Relaxed structures: P-3m1 AgScSe2(10-12) on Cc Cu2SiS3(010)

3 cells of AgScSe2(10-12) on 3 of Cu2SiS3(010), with [4-2-2-3] along [10-1]; the film is strained by +4.2% and −2.0% in the plane and −0.4% along its normal. The learned potential PET-MAD placed the film on the substrate, for up to three pairs of terminations. DFT then relaxed up to 6 Å on each side of the interface, with the rest of the substrate held and the rest of the film rigid, and the same atoms of each slab alone.

The interface (30 Ag, 48 Cu, 72 S, 30 Sc, 60 Se and 24 Si atoms), relaxed in r2SCAN+rVV10:
264
Lattice="-8.2422 5.9656 0 -10.557 -5.9656 0 0 0 57.6" pbc="T T F"
S -10.429 -3.639 6.567
S -12.404 2.326 6.567
S -6.138 2.326 6.567
S -14.73 -0.773 6.7
S -8.464 -0.773 6.7
S -2.197 -0.773 6.7
Cu -10.952 -5.632 7.446
Si -15.069 -2.683 7.414
Si -8.803 -2.684 7.414
Cu -12.928 0.334 7.446
Cu -6.662 0.334 7.446
Si -10.778 3.282 7.414
Cu -11.344 -2.999 8.549
Cu -13.32 2.967 8.549
Cu -7.054 2.967 8.549
S -13.631 -3.644 8.584
S -7.365 -3.644 8.584
S -9.34 2.322 8.584
Cu -15.604 -0.008 8.675
Cu -9.337 -0.008 8.675
Cu -3.071 -0.008 8.675
S -17.798 -0.695 8.851
S -11.531 -0.695 8.851
S -5.265 -0.695 8.851
Si -10.46 -5.835 10.541
Cu -14.659 -2.972 10.49
Cu -8.393 -2.973 10.49
Si -12.436 0.13 10.541
Si -6.17 0.13 10.541
Cu -10.369 2.993 10.49
S -10.549 -3.738 10.577
S -14.531 -0.656 10.647
S -8.264 -0.656 10.647
S -1.998 -0.656 10.647
S -12.525 2.228 10.577
S -6.259 2.228 10.577
S -17.667 -0.666 12.335
S -11.401 -0.666 12.335
S -5.134 -0.666 12.335
S -7.426 -3.732 12.429
Si -15.581 0.141 12.434
Si -9.314 0.141 12.434
Si -3.048 0.141 12.434
S -9.402 2.234 12.429
S -3.135 2.234 12.429
Cu -11.544 -2.976 12.465
Cu -5.277 -2.976 12.465
Cu -7.253 2.99 12.465
S -14.692 -0.691 14.139
S -8.426 -0.691 14.139
S -2.16 -0.691 14.139
Cu -10.57 -5.951 14.206
Cu -12.546 0.014 14.206
Cu -6.279 0.014 14.206
Cu -14.691 -2.968 14.32
Cu -8.425 -2.968 14.32
Cu -10.4 2.997 14.32
S -10.571 -3.674 14.387
S -12.547 2.292 14.387
S -6.281 2.292 14.387
Si -11.46 -2.842 16.093
Si -5.193 -2.842 16.093
S -11.547 -0.749 16.098
S -5.28 -0.749 16.098
Cu -15.665 0.007 16.061
Cu -9.399 0.007 16.061
Cu -3.132 0.007 16.061
Si -7.169 3.124 16.093
S -7.256 5.216 16.098
S -13.546 -3.649 16.191
S -7.28 -3.649 16.191
S -9.255 2.317 16.191
S -10.413 -3.649 17.869
S -12.389 2.317 17.869
S -6.122 2.317 17.869
Cu -10.556 -5.959 17.999
Si -14.593 -2.842 17.967
Si -8.326 -2.842 17.967
S -14.68 -0.749 17.962
S -8.414 -0.749 17.962
S -2.147 -0.749 17.962
Cu -12.532 0.007 17.999
Cu -6.265 0.007 17.999
Si -10.302 3.124 17.967
S -13.704 -3.674 19.673
S -7.438 -3.674 19.673
Cu -11.558 -2.968 19.739
Cu -5.291 -2.968 19.739
S -9.414 2.292 19.673
Cu -7.267 2.997 19.739
S -17.826 -0.691 19.921
S -11.559 -0.691 19.921
S -5.293 -0.691 19.921
Cu -15.679 0.014 19.854
Cu -9.412 0.014 19.854
Cu -3.146 0.014 19.854
Si -10.472 -5.825 21.626
S -10.559 -3.732 21.631
Cu -14.677 -2.976 21.595
Cu -8.411 -2.976 21.595
Si -12.448 0.141 21.626
Si -6.181 0.141 21.626
S -12.535 2.234 21.631
S -6.268 2.234 21.631
Cu -10.386 2.99 21.595
S -14.534 -0.666 21.724
S -8.268 -0.666 21.724
S -2.001 -0.666 21.724
S -7.412 -3.734 23.442
S -17.674 -0.651 23.435
S -11.409 -0.666 23.416
S -5.144 -0.656 23.413
S -9.36 2.243 23.448
Cu -11.549 -2.967 23.54
Cu -5.284 -2.959 23.524
Si -15.575 0.14 23.531
Si -9.319 0.146 23.492
Si -3.047 0.148 23.512
S -3.136 2.24 23.473
Cu -7.215 2.988 23.552
Cu -8.517 -2.93 25.225
S -8.428 -0.686 25.198
S -2.161 -0.673 25.225
Cu -10.586 -5.877 25.295
S -14.753 -0.68 25.285
Cu -6.293 0.069 25.322
S -12.497 2.167 25.336
Cu -10.427 3.015 25.27
Cu -4.205 3.013 25.297
Cu -12.547 -0.087 25.389
S -10.616 -3.621 25.496
S -6.326 2.313 25.533
Cu -9.713 0.262 26.738
S -7.362 -3.639 27.01
S -5.114 -0.948 26.992
Si -13.544 2.886 27
Cu -3.144 0.217 27.113
S -13.602 -3.456 27.191
Si -11.54 -2.831 27.231
Cu -15.906 0.07 27.2
S -9.524 2.395 27.218
Si -7.521 3.018 27.168
S -7.47 5.176 27.229
S -11.586 -0.722 27.38
Ag -14.758 -2.034 28.762
Se -12.954 2.147 29.128
Se -10.296 -3.453 29.16
Ag -6.699 2.074 29.276
Se -7.256 -0.835 29.445
Sc -7.574 -3.542 29.51
Sc -4.664 -1.231 29.51
Se -2.601 0.266 29.509
Sc -8.248 5.786 29.737
Ag -11.956 -0.431 29.941
Se -15.979 -0.209 29.979
Se -8.743 3.354 30.276
Se -13.111 -2.232 31.624
Se -9.795 -0.124 31.711
Se -5.809 1.692 31.737
Ag -10.803 2.478 31.773
Sc -10.514 -2.723 32.015
Sc -7.079 -0.73 32.019
Sc -3.223 1.086 31.996
Ag -14.404 0.366 32.077
Se -7.833 -3.294 32.195
Se -4.325 -1.512 32.191
Ag -7.224 4.259 32.177
Se -11.118 -5.333 32.358
Se -16.007 -1.142 34.047
Se -12.557 0.846 34.009
Se -8.995 2.819 34.066
Ag -9.243 -4.726 34.338
Ag -5.724 -2.737 34.338
Sc -13.362 -1.744 34.337
Ag -2.205 -0.748 34.338
Sc -9.843 0.244 34.337
Sc -6.324 2.233 34.337
Se -10.68 -2.342 34.65
Se -7.161 -0.354 34.65
Se -3.642 1.635 34.65
Se -7.247 -4.087 36.369
Se -3.728 -2.098 36.369
Se -0.209 -0.11 36.369
Ag -12.208 -3.69 36.683
Ag -8.689 -1.701 36.683
Sc -16.327 -0.709 36.681
Ag -5.17 0.287 36.683
Sc -12.808 1.28 36.681
Sc -9.289 3.268 36.681
Se -13.645 -1.307 36.995
Se -10.126 0.682 36.995
Se -6.607 2.67 36.995
Se -10.212 -3.051 38.714
Se -6.693 -1.063 38.714
Se -3.174 0.926 38.714
Sc -7.531 -3.65 39.026
Sc -4.011 -1.662 39.026
Ag -11.653 -0.666 39.028
Sc -0.492 0.327 39.026
Ag -8.134 1.323 39.028
Ag -4.615 3.311 39.028
Se -16.61 -0.272 39.34
Se -13.091 1.717 39.34
Se -9.572 3.706 39.34
Se -13.176 -2.016 41.059
Se -9.657 -0.027 41.059
Se -6.138 1.962 41.059
Sc -10.495 -2.615 41.371
Sc -6.976 -0.626 41.371
Ag -14.618 0.37 41.373
Sc -3.457 1.362 41.371
Ag -11.099 2.358 41.373
Ag -7.58 4.347 41.373
Se -11.332 -5.202 41.685
Se -7.813 -3.213 41.685
Se -4.294 -1.224 41.685
Se -16.141 -0.98 43.403
Se -12.622 1.008 43.403
Se -9.103 2.997 43.403
Ag -9.341 -4.561 43.718
Ag -5.822 -2.572 43.718
Sc -13.46 -1.579 43.716
Ag -2.303 -0.583 43.718
Sc -9.941 0.409 43.716
Sc -6.422 2.398 43.716
Se -10.778 -2.178 44.03
Se -7.259 -0.189 44.03
Se -3.74 1.8 44.03
Se -7.345 -3.922 45.748
Se -3.826 -1.933 45.748
Se -0.307 0.055 45.748
Ag -12.306 -3.525 46.062
Ag -8.787 -1.537 46.062
Sc -16.425 -0.544 46.061
Ag -5.268 0.452 46.062
Sc -12.906 1.445 46.061
Sc -9.387 3.434 46.061
Se -13.743 -1.142 46.374
Se -10.224 0.847 46.374
Se -6.705 2.835 46.374
Se -10.3 -2.863 48.052
Se -6.781 -0.874 48.052
Se -3.262 1.114 48.052
Sc -11.136 -5.452 48.444
Sc -7.617 -3.463 48.444
Sc -4.098 -1.475 48.444
Ag -15.277 -2.484 48.572
Ag -11.758 -0.495 48.572
Ag -8.239 1.493 48.572
Se -16.701 -0.081 48.694
Se -13.182 1.907 48.694
Se -9.663 3.896 48.694
Ag -14.611 0.331 50.41
Ag -11.093 2.32 50.41
Ag -7.574 4.308 50.41
Sc -10.511 -2.489 50.607
Sc -6.992 -0.5 50.607
Sc -3.473 1.488 50.607
Se -13.194 -1.879 50.689
Se -9.675 0.109 50.689
Se -6.156 2.098 50.689
Se -11.388 -5.03 51.057
Se -7.869 -3.042 51.057
Se -4.35 -1.053 51.057

The strained slab of P-3m1 AgScSe2(10-12) alone (30 Ag, 30 Sc and 60 Se atoms), relaxed in r2SCAN+rVV10:
120
Lattice="-8.2422 5.9656 0 -10.557 -5.9656 0 0 0 35.84" pbc="T T F"
Se -16.685 -0.289 7.014
Se -13.166 1.698 7.013
Se -9.648 3.688 7.014
Se -10.197 -3.181 7.133
Se -6.678 -1.193 7.133
Se -3.159 0.796 7.134
Sc -7.569 -3.716 7.504
Sc -4.051 -1.728 7.505
Sc -0.531 0.26 7.505
Ag -15.383 -2.235 8.08
Ag -11.862 -0.247 8.077
Ag -8.344 1.747 8.084
Se -13.122 -2.16 9.495
Se -9.603 -0.171 9.495
Se -6.083 1.817 9.495
Ag -16.785 -0.168 9.589
Ag -13.275 1.811 9.588
Ag -9.76 3.806 9.59
Sc -10.466 -2.732 9.696
Sc -6.947 -0.743 9.696
Sc -3.426 1.244 9.697
Se -11.265 -5.378 10.096
Se -7.747 -3.389 10.095
Se -4.229 -1.402 10.095
Se -16.028 -1.188 11.851
Se -12.509 0.801 11.851
Se -8.99 2.789 11.851
Ag -9.26 -4.726 12.132
Ag -5.741 -2.737 12.132
Sc -13.379 -1.744 12.131
Ag -2.222 -0.748 12.132
Sc -9.86 0.244 12.131
Sc -6.341 2.233 12.131
Se -10.697 -2.342 12.444
Se -7.178 -0.354 12.444
Se -3.659 1.635 12.444
Se -7.264 -4.087 14.163
Se -3.745 -2.098 14.163
Se -0.226 -0.11 14.163
Ag -12.225 -3.69 14.477
Ag -8.706 -1.701 14.477
Sc -16.344 -0.709 14.476
Ag -5.187 0.287 14.477
Sc -12.825 1.28 14.476
Sc -9.306 3.269 14.476
Se -13.662 -1.307 14.789
Se -10.143 0.682 14.789
Se -6.624 2.67 14.789
Se -10.229 -3.051 16.508
Se -6.71 -1.063 16.508
Se -3.191 0.926 16.508
Sc -7.548 -3.65 16.82
Sc -4.029 -1.662 16.82
Ag -11.671 -0.666 16.822
Sc -0.51 0.327 16.82
Ag -8.152 1.323 16.822
Ag -4.633 3.311 16.822
Se -16.627 -0.272 17.134
Se -13.108 1.717 17.134
Se -9.589 3.706 17.134
Se -13.194 -2.016 18.853
Se -9.675 -0.027 18.853
Se -6.156 1.962 18.853
Sc -10.512 -2.615 19.165
Sc -6.994 -0.626 19.165
Ag -14.635 0.37 19.167
Sc -3.474 1.362 19.165
Ag -11.116 2.358 19.167
Ag -7.597 4.347 19.167
Se -11.35 -5.202 19.479
Se -7.83 -3.213 19.479
Se -4.311 -1.224 19.479
Se -16.158 -0.98 21.198
Se -12.639 1.009 21.198
Se -9.12 2.997 21.198
Ag -9.358 -4.561 21.512
Ag -5.839 -2.572 21.512
Sc -13.477 -1.579 21.51
Ag -2.32 -0.583 21.512
Sc -9.958 0.409 21.51
Sc -6.439 2.398 21.51
Se -10.795 -2.178 21.824
Se -7.276 -0.189 21.824
Se -3.757 1.8 21.824
Se -7.362 -3.922 23.542
Se -3.843 -1.933 23.542
Se -0.324 0.055 23.542
Ag -12.323 -3.525 23.857
Ag -8.804 -1.537 23.857
Sc -16.442 -0.544 23.855
Ag -5.285 0.452 23.857
Sc -12.923 1.445 23.855
Sc -9.404 3.434 23.855
Se -13.76 -1.142 24.169
Se -10.241 0.847 24.169
Se -6.722 2.835 24.169
Se -10.317 -2.863 25.846
Se -6.798 -0.874 25.846
Se -3.279 1.114 25.846
Sc -11.153 -5.452 26.238
Sc -7.634 -3.463 26.238
Sc -4.115 -1.475 26.238
Ag -15.295 -2.484 26.366
Ag -11.776 -0.495 26.366
Ag -8.257 1.493 26.366
Se -16.718 -0.081 26.488
Se -13.199 1.907 26.488
Se -9.68 3.896 26.488
Ag -14.629 0.331 28.204
Ag -11.11 2.32 28.204
Ag -7.591 4.308 28.204
Sc -10.528 -2.489 28.401
Sc -7.009 -0.5 28.401
Sc -3.49 1.488 28.401
Se -13.211 -1.879 28.483
Se -9.692 0.109 28.483
Se -6.173 2.098 28.483
Se -11.406 -5.03 28.851
Se -7.887 -3.042 28.851
Se -4.368 -1.053 28.851
